Relaxed surfaces of GeO2 (P42/mnm)

Miller indices refer to the conventional cell with roughly a = 4.4 Å, c = 2.9 Å. A slab's termination, or an adsorbate's site, needn't be the most stable one. Unless it was free, the lattice is the bulk crystal's, which may come from another functional.

A (101) slab (10 Ge and 20 O atoms), relaxed in r2SCAN+rVV10:
30
Lattice="4.3972 0 0 0 5.2503 0 0 0 24.98" pbc="T T F"
O 3.654 0.327 6.813
O 2.942 2.952 6.813
Ge 4.046 1.801 7.675
Ge 2.55 4.426 7.675
O 1.41 0.422 8.349
O 0.789 3.047 8.349
O 3.479 1.666 9.392
O 3.117 4.291 9.392
Ge 2.155 0.508 10.08
Ge 0.043 3.133 10.08
O 1.32 2 10.826
O 0.879 4.625 10.826
O 3.051 0.587 11.75
O 3.544 3.212 11.75
Ge 2.199 2.078 12.49
Ge 0 4.703 12.49
O 0.853 0.944 13.23
O 1.346 3.569 13.23
O 3.077 2.156 14.154
O 3.519 4.782 14.154
Ge 4.354 1.023 14.9
Ge 2.242 3.648 14.9
O 0.918 2.49 15.588
O 1.281 5.115 15.588
O 3.608 1.109 16.631
O 2.987 3.734 16.631
Ge 0.351 2.355 17.305
Ge 1.847 4.98 17.305
O 1.455 1.204 18.167
O 0.743 3.829 18.167

A (211) slab (14 Ge and 28 O atoms), relaxed in r2SCAN+rVV10:
42
Lattice="5.2503 0 0 2.1149 6.5137 0 0 0 24.6238" pbc="T T F"
O 2.101 2.1 6.709
O 4.857 1.339 7.343
O 4.491 5.867 7.402
Ge 1.239 0.659 7.492
Ge 1.992 3.51 7.697
O 1.876 5.271 7.676
O 5.653 3.567 8.523
Ge 5.608 5.425 8.813
O 3.192 3.168 8.948
Ge 4.699 2.015 9.053
O 1.075 1.078 9.266
O 3.612 0.607 9.556
O 4.264 5.312 10.126
O 1.67 4.955 10.534
Ge 2.122 0.573 10.733
Ge 3.158 3.87 10.71
O 4.652 2.724 10.8
O 2.074 2.391 11.237
O 0.602 0.554 11.814
O 3.213 0.171 12.173
Ge 5.798 2.35 12.312
Ge 6.855 5.606 12.312
O 3.131 4.529 12.451
O 5.742 4.145 12.81
O 4.271 2.308 13.387
O 1.693 1.975 13.824
Ge 3.187 0.83 13.914
Ge 4.223 4.126 13.891
O 6.79 6.258 14.09
O 4.196 5.901 14.498
O 2.733 4.092 15.068
O 5.27 3.622 15.358
Ge 1.646 2.684 15.571
O 3.153 1.531 15.676
Ge 2.852 5.788 15.811
O 0.692 1.132 16.101
Ge 4.353 1.189 16.927
O 6.584 5.942 16.948
Ge 5.106 4.04 17.132
O 3.969 5.346 17.222
O 1.488 3.361 17.28
O 4.243 2.599 17.915

A (301) slab (16 Ge and 32 O atoms), relaxed in r2SCAN+rVV10:
48
Lattice="4.3972 0 0 0 9.6651 0 0 0 23.2533" pbc="T T F"
O 1.6 4.377 6.825
O 0.598 9.21 6.825
O 3.171 1.453 6.904
O 3.425 6.286 6.904
Ge 2.278 2.845 7.364
Ge 4.318 7.677 7.364
Ge 4.28 0.611 8.175
Ge 2.316 5.444 8.175
O 0.914 2.183 8.305
O 1.285 7.015 8.305
O 3.252 3.829 8.5
O 3.344 8.662 8.5
O 0.959 4.762 9.554
O 1.24 9.595 9.554
O 3.475 1.494 9.681
Ge 0.054 3.122 9.732
O 3.121 6.327 9.681
Ge 2.144 7.955 9.732
Ge 2.164 0.825 10.916
O 1.324 2.488 10.921
Ge 0.034 5.658 10.916
O 0.874 7.32 10.921
O 3.553 4.019 11.088
O 3.043 8.851 11.088
O 0.844 0.199 12.165
O 1.354 5.032 12.165
O 3.073 1.73 12.332
Ge 2.233 3.392 12.337
O 3.523 6.563 12.332
Ge 4.363 8.225 12.337
Ge 4.343 1.096 13.521
Ge 2.253 5.928 13.521
O 0.922 2.723 13.573
O 1.276 7.556 13.573
O 3.157 4.288 13.699
O 3.438 9.121 13.699
O 1.145 0.389 14.753
O 1.053 5.221 14.753
O 3.483 2.035 14.949
O 3.112 6.868 14.949
Ge 0.118 3.607 15.078
Ge 2.081 8.439 15.078
Ge 2.119 1.373 15.89
Ge 0.08 6.206 15.89
O 1.227 2.765 16.349
O 0.972 7.597 16.349
O 3.799 4.673 16.428
O 2.797 9.506 16.428

A (311) slab (18 Ge and 36 O atoms), relaxed in r2SCAN+rVV10 with the first 21 atoms held:
54
Lattice="5.2503 0 0 0.5472 8.4436 0 0 0 25.0222" pbc="T T F"
O 4.672 3.937 10.565
O 2.73 8.387 10.704
Ge 2.115 1.813 10.843
O 2.047 3.682 10.983
O 5.356 8.132 11.122
Ge 1.605 7.06 11.469
O 3.104 5.988 11.816
O 0.615 1.995 11.955
Ge 0.547 3.864 12.094
O 0.479 5.733 12.234
O 3.241 1.74 12.373
Ge 4.74 0.668 12.72
O 1.536 8.039 13.067
O 4.298 4.046 13.206
Ge 4.23 5.915 13.346
O 4.162 7.784 13.485
O 1.673 3.791 13.624
Ge 3.172 2.719 13.971
O 4.672 1.647 14.318
O 2.73 6.097 14.458
Ge 2.662 7.966 14.597
O 2.063 2.456 6.69
O 1.785 5.78 7
Ge 1.917 4.033 7.349
O 4.845 1.932 7.398
Ge 1.169 1.137 7.744
O 2.986 8.397 7.924
O 0.383 4.317 8.232
O 5.658 7.985 8.299
Ge 0.657 6.203 8.408
O 3.164 4.006 8.642
Ge 4.669 2.876 8.942
O 4.255 6.33 9.327
O 1.033 1.973 9.362
Ge 4.106 8.212 9.387
O 3.612 1.614 9.744
O 1.708 6.071 9.865
Ge 3.212 4.997 10.259
O 2.101 1.389 14.79
O 5.253 5.776 14.926
Ge 1.596 4.882 15.228
O 3.098 3.709 15.565
O 1.153 8.145 15.753
Ge 0.691 1.512 15.982
O 0.639 3.384 15.998
O 3.798 7.81 16.061
Ge 5.282 6.687 16.724
Ge 4.353 3.768 16.787
O 1.552 5.745 16.826
O 4.416 1.936 17.156
Ge 3.269 0.509 17.427
O 1.776 1.363 17.537
O 4.281 5.27 17.572
O 4.958 7.836 18.167

A (201) slab (12 Ge and 24 O atoms), relaxed in r2SCAN+rVV10:
36
Lattice="4.3972 0 0 0 7.229 0 0 0 23.8867" pbc="T T F"
O 3.14 5.541 6.848
O 1.575 1.244 7.16
Ge 2.246 6.884 7.485
O 3.518 2.984 7.67
Ge 4.145 4.537 8.108
O 0.831 6.11 8.275
Ge 2.243 2.133 8.673
O 3.152 0.433 8.806
O 1.285 3.738 8.983
O 3.459 5.216 9.635
O 0.888 1.267 9.918
Ge 0.036 6.848 9.857
O 3.035 2.715 10.363
Ge 2.136 4.313 10.629
O 1.321 5.991 10.88
O 3.554 0.224 11.366
Ge 4.388 1.897 11.441
O 0.816 3.549 11.678
O 3.014 4.963 12.208
Ge 2.189 6.616 12.446
O 1.356 1.059 12.521
O 3.52 2.522 13.007
Ge 4.335 4.2 13.258
O 0.836 5.798 13.524
O 3.087 0.017 13.969
Ge 2.235 1.664 14.03
O 1.261 3.297 14.251
O 3.484 4.775 14.904
O 0.954 0.851 15.081
Ge 0.045 6.38 15.214
O 3.03 2.403 15.611
Ge 1.947 3.975 15.779
O 1.319 5.528 16.217
Ge 0.047 1.629 16.402
O 3.773 0.04 16.727
O 0.941 2.972 17.038
